Relaxed structures from a DFT study of C2H4 adsorbed on Rh(211)

They can include metastable forms and reference structures, such as a clean host or a free molecule. Learned potentials proposed many of the starting structures, and made any amorphous part.

A slab (C2H4Rh72), relaxed in rev-vdW-DF2 with the first 36 atoms held:
78
Lattice="10.4379 0 0 -2.0876 10.227 0 0 0 25" pbc="T T F"
Rh 9.394 0.852 6
Rh 7.307 2.557 6
Rh 5.219 4.261 6
Rh 3.131 5.966 6
Rh 1.044 7.67 6
Rh -1.044 9.375 6
Rh 3.479 0 6.778
Rh 1.392 1.704 6.778
Rh -0.696 3.409 6.778
Rh 7.654 5.114 6.778
Rh 5.567 6.818 6.778
Rh 3.479 8.523 6.778
Rh 5.915 0.852 7.556
Rh 3.827 2.557 7.556
Rh 1.74 4.261 7.556
Rh -0.348 5.966 7.556
Rh 8.002 7.67 7.556
Rh 5.915 9.375 7.556
Rh 0 0 8.334
Rh 8.35 1.704 8.334
Rh 6.263 3.409 8.334
Rh 4.175 5.114 8.334
Rh 2.088 6.818 8.334
Rh 0 8.523 8.334
Rh 2.436 0.852 9.112
Rh 0.348 2.557 9.112
Rh 8.698 4.261 9.112
Rh 6.611 5.966 9.112
Rh 4.523 7.67 9.112
Rh 2.436 9.375 9.112
Rh 6.959 0 9.89
Rh 4.871 1.704 9.89
Rh 2.783 3.409 9.89
Rh 0.696 5.114 9.89
Rh -1.392 6.818 9.89
Rh 6.959 8.523 9.89
Rh 9.384 0.837 10.658
Rh 7.296 2.544 10.654
Rh 5.206 4.248 10.658
Rh 3.119 5.952 10.657
Rh 1.033 7.657 10.659
Rh -1.055 9.36 10.657
Rh 1.375 1.678 11.399
Rh 9.724 3.383 11.395
Rh 7.633 5.09 11.395
Rh 5.544 6.797 11.399
Rh 3.462 8.499 11.398
Rh 1.372 10.206 11.398
Rh 5.92 0.859 12.173
Rh 3.832 2.557 12.185
Rh 1.738 4.255 12.178
Rh -0.35 5.963 12.175
Rh 7.997 7.668 12.178
Rh 5.914 9.379 12.185
Rh 8.347 1.698 13.034
Rh 6.257 3.405 13.034
Rh 4.172 5.108 13.04
Rh 2.086 6.816 13.043
Rh -0.001 8.52 13.043
Rh 8.346 10.223 13.04
Rh 2.423 0.846 13.702
Rh 0.336 2.545 13.694
Rh 8.69 4.251 13.69
Rh 6.602 5.951 13.694
Rh 4.519 7.656 13.703
Rh 2.419 9.355 13.698
Rh 2.734 3.376 14.414
Rh 0.655 5.07 14.414
Rh 9.012 6.769 14.414
Rh 6.936 8.468 14.414
Rh 4.841 1.633 14.455
Rh 4.808 10.183 14.455
C 6.976 1.002 16.284
H 7.977 1.454 16.261
C 5.85 1.921 16.284
H 6.091 2.993 16.261
H 6.899 0.128 16.949
H 5.01 1.671 16.951

A slab (C2H4Rh72), relaxed in rev-vdW-DF2 with the first 36 atoms held:
78
Lattice="10.4379 0 0 -2.0876 10.227 0 0 0 25" pbc="T T F"
Rh 9.394 0.852 6
Rh 7.307 2.557 6
Rh 5.219 4.261 6
Rh 3.131 5.966 6
Rh 1.044 7.67 6
Rh -1.044 9.375 6
Rh 3.479 0 6.778
Rh 1.392 1.704 6.778
Rh -0.696 3.409 6.778
Rh 7.654 5.114 6.778
Rh 5.567 6.818 6.778
Rh 3.479 8.523 6.778
Rh 5.915 0.852 7.556
Rh 3.827 2.557 7.556
Rh 1.74 4.261 7.556
Rh -0.348 5.966 7.556
Rh 8.002 7.67 7.556
Rh 5.915 9.375 7.556
Rh 0 0 8.334
Rh 8.35 1.704 8.334
Rh 6.263 3.409 8.334
Rh 4.175 5.114 8.334
Rh 2.088 6.818 8.334
Rh 0 8.523 8.334
Rh 2.436 0.852 9.112
Rh 0.348 2.557 9.112
Rh 8.698 4.261 9.112
Rh 6.611 5.966 9.112
Rh 4.523 7.67 9.112
Rh 2.436 9.375 9.112
Rh 6.959 0 9.89
Rh 4.871 1.704 9.89
Rh 2.783 3.409 9.89
Rh 0.696 5.114 9.89
Rh -1.392 6.818 9.89
Rh 6.959 8.523 9.89
Rh 9.38 0.838 10.654
Rh 7.295 2.542 10.657
Rh 5.209 4.247 10.656
Rh 3.119 5.949 10.656
Rh 1.034 7.652 10.66
Rh -1.055 9.362 10.655
Rh 1.374 1.685 11.394
Rh 9.72 3.389 11.399
Rh 7.638 5.09 11.398
Rh 5.551 6.792 11.398
Rh 3.466 8.496 11.397
Rh 1.376 10.203 11.396
Rh 5.92 0.845 12.179
Rh 3.83 2.555 12.177
Rh 1.73 4.267 12.185
Rh -0.368 5.977 12.21
Rh 7.998 7.669 12.173
Rh 5.933 9.357 12.204
Rh 0.012 0.004 13.026
Rh 8.353 1.696 13.039
Rh 6.264 3.406 13.043
Rh 4.178 5.11 13.042
Rh 2.085 6.817 13.041
Rh 0.001 8.526 13.026
Rh 2.434 0.845 13.692
Rh 0.345 2.542 13.694
Rh 8.692 4.236 13.694
Rh 6.603 5.951 13.69
Rh 4.506 7.653 13.695
Rh 2.429 9.366 13.695
Rh 4.84 1.658 14.416
Rh 2.754 3.363 14.413
Rh 0.669 5.053 14.417
Rh 6.917 8.508 14.444
Rh 4.831 10.177 14.413
Rh 9.038 6.785 14.485
C 8.366 7.945 16.226
H 7.272 8.102 16.44
H -1.456 8.836 16.368
C 8.895 6.667 16.589
H 8.217 5.861 16.879
H -0.544 6.616 17.03

A slab (C2H4Rh72), relaxed in rev-vdW-DF2 with the first 36 atoms held:
78
Lattice="10.4379 0 0 -2.0876 10.227 0 0 0 25" pbc="T T F"
Rh 9.394 0.852 6
Rh 7.307 2.557 6
Rh 5.219 4.261 6
Rh 3.131 5.966 6
Rh 1.044 7.67 6
Rh -1.044 9.375 6
Rh 3.479 0 6.778
Rh 1.392 1.704 6.778
Rh -0.696 3.409 6.778
Rh 7.654 5.114 6.778
Rh 5.567 6.818 6.778
Rh 3.479 8.523 6.778
Rh 5.915 0.852 7.556
Rh 3.827 2.557 7.556
Rh 1.74 4.261 7.556
Rh -0.348 5.966 7.556
Rh 8.002 7.67 7.556
Rh 5.915 9.375 7.556
Rh 0 0 8.334
Rh 8.35 1.704 8.334
Rh 6.263 3.409 8.334
Rh 4.175 5.114 8.334
Rh 2.088 6.818 8.334
Rh 0 8.523 8.334
Rh 2.436 0.852 9.112
Rh 0.348 2.557 9.112
Rh 8.698 4.261 9.112
Rh 6.611 5.966 9.112
Rh 4.523 7.67 9.112
Rh 2.436 9.375 9.112
Rh 6.959 0 9.89
Rh 4.871 1.704 9.89
Rh 2.783 3.409 9.89
Rh 0.696 5.114 9.89
Rh -1.392 6.818 9.89
Rh 6.959 8.523 9.89
Rh 9.382 0.838 10.657
Rh 7.295 2.542 10.656
Rh 5.206 4.246 10.654
Rh 3.12 5.948 10.658
Rh 1.033 7.659 10.656
Rh -1.058 9.361 10.656
Rh 1.37 1.686 11.397
Rh 9.722 3.388 11.4
Rh 7.637 5.087 11.398
Rh 5.552 6.794 11.394
Rh 3.462 8.499 11.396
Rh 1.372 10.208 11.397
Rh 5.916 0.849 12.176
Rh 3.818 2.561 12.181
Rh 1.723 4.272 12.202
Rh -0.347 5.97 12.181
Rh 8.018 7.652 12.2
Rh 5.92 9.37 12.179
Rh 0.002 0.001 13.041
Rh 8.349 1.701 13.044
Rh 6.256 3.404 13.039
Rh 4.175 5.115 13.038
Rh 2.087 6.817 13.03
Rh 0.007 8.531 13.03
Rh 2.43 0.845 13.694
Rh 0.341 2.542 13.699
Rh 8.673 4.239 13.692
Rh 6.592 5.949 13.691
Rh 4.516 7.662 13.692
Rh 2.434 9.367 13.693
Rh 4.838 1.658 14.413
Rh 2.76 3.36 14.415
Rh 8.997 6.806 14.443
Rh 6.92 8.477 14.411
Rh 4.838 10.18 14.417
Rh 0.687 5.069 14.477
C -0.267 5.872 16.286
H 1.766 6.679 16.328
H -0.701 6.915 16.322
C 1.151 5.778 16.409
H -0.901 5.121 16.763
H 1.583 4.97 17.007

A slab (C2H4Rh72), relaxed in rev-vdW-DF2 with the first 36 atoms held:
78
Lattice="10.4379 0 0 -2.0876 10.227 0 0 0 25" pbc="T T F"
Rh 9.394 0.852 6
Rh 7.307 2.557 6
Rh 5.219 4.261 6
Rh 3.131 5.966 6
Rh 1.044 7.67 6
Rh -1.044 9.375 6
Rh 3.479 0 6.778
Rh 1.392 1.704 6.778
Rh -0.696 3.409 6.778
Rh 7.654 5.114 6.778
Rh 5.567 6.818 6.778
Rh 3.479 8.523 6.778
Rh 5.915 0.852 7.556
Rh 3.827 2.557 7.556
Rh 1.74 4.261 7.556
Rh -0.348 5.966 7.556
Rh 8.002 7.67 7.556
Rh 5.915 9.375 7.556
Rh 0 0 8.334
Rh 8.35 1.704 8.334
Rh 6.263 3.409 8.334
Rh 4.175 5.114 8.334
Rh 2.088 6.818 8.334
Rh 0 8.523 8.334
Rh 2.436 0.852 9.112
Rh 0.348 2.557 9.112
Rh 8.698 4.261 9.112
Rh 6.611 5.966 9.112
Rh 4.523 7.67 9.112
Rh 2.436 9.375 9.112
Rh 6.959 0 9.89
Rh 4.871 1.704 9.89
Rh 2.783 3.409 9.89
Rh 0.696 5.114 9.89
Rh -1.392 6.818 9.89
Rh 6.959 8.523 9.89
Rh 9.383 0.84 10.657
Rh 7.297 2.544 10.657
Rh 5.207 4.247 10.654
Rh 3.119 5.95 10.661
Rh 1.031 7.655 10.66
Rh -1.056 9.361 10.653
Rh 1.369 1.684 11.398
Rh 9.725 3.388 11.4
Rh 7.639 5.087 11.398
Rh 5.549 6.794 11.394
Rh 3.465 8.505 11.388
Rh 1.372 10.206 11.394
Rh 5.915 0.851 12.174
Rh 3.819 2.561 12.177
Rh 1.726 4.27 12.202
Rh -0.338 5.955 12.2
Rh 8.006 7.663 12.177
Rh 5.912 9.375 12.174
Rh 8.349 1.703 13.044
Rh 6.255 3.405 13.038
Rh 4.172 5.116 13.039
Rh 2.094 6.827 13.03
Rh 0.003 8.521 13.037
Rh 8.348 10.217 13.037
Rh 2.427 0.836 13.693
Rh 0.343 2.528 13.696
Rh 8.674 4.252 13.697
Rh 6.596 5.955 13.693
Rh 4.513 7.664 13.691
Rh 2.431 9.365 13.691
Rh 4.838 1.657 14.41
Rh 2.765 3.343 14.407
Rh 8.986 6.788 14.406
Rh 6.917 8.481 14.41
Rh 4.833 10.181 14.417
Rh 0.669 5.082 14.483
C 1.203 5.813 16.433
H 2.288 5.733 16.542
H 0.799 6.823 16.547
C 0.379 4.686 16.602
H -0.679 4.799 16.847
H 0.811 3.714 16.851

A slab (C2H4Rh72), relaxed in rev-vdW-DF2 with the first 36 atoms held:
78
Lattice="10.4379 0 0 -2.0876 10.227 0 0 0 25" pbc="T T F"
Rh 9.394 0.852 6
Rh 7.307 2.557 6
Rh 5.219 4.261 6
Rh 3.131 5.966 6
Rh 1.044 7.67 6
Rh -1.044 9.375 6
Rh 3.479 0 6.778
Rh 1.392 1.704 6.778
Rh -0.696 3.409 6.778
Rh 7.654 5.114 6.778
Rh 5.567 6.818 6.778
Rh 3.479 8.523 6.778
Rh 5.915 0.852 7.556
Rh 3.827 2.557 7.556
Rh 1.74 4.261 7.556
Rh -0.348 5.966 7.556
Rh 8.002 7.67 7.556
Rh 5.915 9.375 7.556
Rh 0 0 8.334
Rh 8.35 1.704 8.334
Rh 6.263 3.409 8.334
Rh 4.175 5.114 8.334
Rh 2.088 6.818 8.334
Rh 0 8.523 8.334
Rh 2.436 0.852 9.112
Rh 0.348 2.557 9.112
Rh 8.698 4.261 9.112
Rh 6.611 5.966 9.112
Rh 4.523 7.67 9.112
Rh 2.436 9.375 9.112
Rh 6.959 0 9.89
Rh 4.871 1.704 9.89
Rh 2.783 3.409 9.89
Rh 0.696 5.114 9.89
Rh -1.392 6.818 9.89
Rh 6.959 8.523 9.89
Rh 9.383 0.838 10.656
Rh 7.294 2.542 10.654
Rh 5.208 4.244 10.658
Rh 3.121 5.954 10.656
Rh 1.029 7.657 10.656
Rh -1.056 9.361 10.657
Rh 1.372 1.684 11.4
Rh 9.724 3.383 11.398
Rh 7.64 5.089 11.394
Rh 5.55 6.794 11.396
Rh 3.46 8.503 11.397
Rh 1.37 10.209 11.397
Rh 5.906 0.856 12.18
Rh 3.81 2.568 12.202
Rh 1.74 4.266 12.181
Rh -0.333 5.948 12.2
Rh 8.007 7.665 12.179
Rh 5.916 9.372 12.176
Rh 8.343 1.699 13.039
Rh 6.263 3.41 13.038
Rh 4.174 5.112 13.03
Rh 2.094 6.827 13.03
Rh 0.002 8.523 13.041
Rh 8.349 10.224 13.043
Rh 2.428 0.838 13.699
Rh 0.322 2.535 13.692
Rh 8.679 4.245 13.691
Rh 6.604 5.958 13.692
Rh 4.521 7.663 13.693
Rh 2.429 9.367 13.695
Rh 4.848 1.656 14.415
Rh 0.645 5.102 14.444
Rh 9.008 6.772 14.411
Rh 6.926 8.475 14.417
Rh 4.838 10.181 14.413
Rh 2.774 3.364 14.478
C 1.815 4.168 16.286
H 3.847 4.977 16.329
H 1.382 5.211 16.324
C 3.234 4.075 16.41
H 1.182 3.417 16.763
H 3.666 3.268 17.009
